Relaxed crystal structures

Ag3Cu3P2S8 (P1), relaxed in r2SCAN+rVV10:
{"group": "P1", "cell": {"a": 6.238, "b": 6.327, "c": 7.661, "alpha": 89.48, "beta": 89.56, "gamma": 89.39}, "sites": [["Ag", "1a", 0, 0, 0], ["Ag", "1a", 0.0098, 0.4734, 0.74], ["Ag", "1a", 0.4819, 0.2995, 0.4928], ["Cu", "1a", 0.0033, 0.4874, 0.247], ["Cu", "1a", 0.4879, 0.8608, 0.752], ["Cu", "1a", 0.4947, 0.8439, 0.2476], ["P", "1a", 0.4946, 0.3496, 0.0028], ["P", "1a", 0.9801, 0.9753, 0.4929], ["S", "1a", 0.3131, 0.9358, 0.4973], ["S", "1a", 0.3625, 0.5048, 0.2179], ["S", "1a", 0.3991, 0.0333, 1.0023], ["S", "1a", 0.4009, 0.5047, 0.777], ["S", "1a", 0.8218, 0.3643, 0.0148], ["S", "1a", 0.8517, 0.847, 0.718], ["S", "1a", 0.8586, 0.8172, 0.2781], ["S", "1a", 0.8874, 0.2871, 0.476]]}

Ag2CuAsS4 (Pc), relaxed in r2SCAN+rVV10:
{"group": "Pn", "cell": {"a": 6.421, "b": 6.568, "c": 7.836, "beta": 89.71}, "sites": [["Ag", "2a", 0, 0.3471, 0], ["Ag", "2a", 0.0175, 0.8205, 0.7503], ["Cu", "2a", 0.0055, 0.8151, 0.2574], ["As", "2a", 0.4994, 0.6817, 0.0034], ["S", "2a", 0.8421, 0.7012, 0.0203], ["S", "2a", 0.3929, 0.3623, 0.9875], ["S", "2a", 0.3568, 0.8229, 0.232], ["S", "2a", 0.4032, 0.8524, 0.772]]}

AgCu2TaTe4 (I-4), no spin, relaxed in r2SCAN+rVV10:
{"group": "I-4", "cell": {"a": 6.107, "c": 12.043}, "sites": [["Ag", "2a", 0, 0, 0], ["Cu", "2b", 0, 0, 0.5], ["Cu", "2c", 0, 0.5, 0.25], ["Ta", "2d", 0, 0.5, 0.75], ["Te", "8g", 0.2325, 0.2385, 0.3713]]}

AgCu2TaTe4 (I-42m), no spin, relaxed in r2SCAN+rVV10:
{"group": "I-42m", "cell": {"a": 6.125, "c": 11.973}, "sites": [["Ag", "2a", 0, 0, 0], ["Cu", "4d", 0, 0.5, 0.25], ["Ta", "2b", 0, 0, 0.5], ["Te", "8i", 0.2401, 0.2401, 0.3658]]}
